Relaxed surfaces of InSbS (Pnma)

Miller indices refer to the conventional cell with roughly a = 7.5 Å, b = 4.0 Å, c = 11.0 Å. A slab's termination, or an adsorbate's site, needn't be the most stable one. Unless it was free, the lattice is the bulk crystal's, which may come from another functional.

A (001) slab (4 In, 4 S and 4 Sb atoms), relaxed in r2SCAN+rVV10:
12
Lattice="4.0409 0 0 0 7.5898 0 0 0 22.918" pbc="T T F"
S 3.031 3.502 7.206
Sb 1.01 0.08 7.627
In 1.01 4.894 7.814
Sb 3.031 7.498 9.649
In 3.031 2.688 9.695
S 1.01 4.107 10.296
S 1.01 0.312 12.622
In 3.031 6.483 13.223
Sb 3.031 3.703 13.269
In 1.01 1.1 15.104
Sb 1.01 3.875 15.291
S 3.031 7.297 15.712
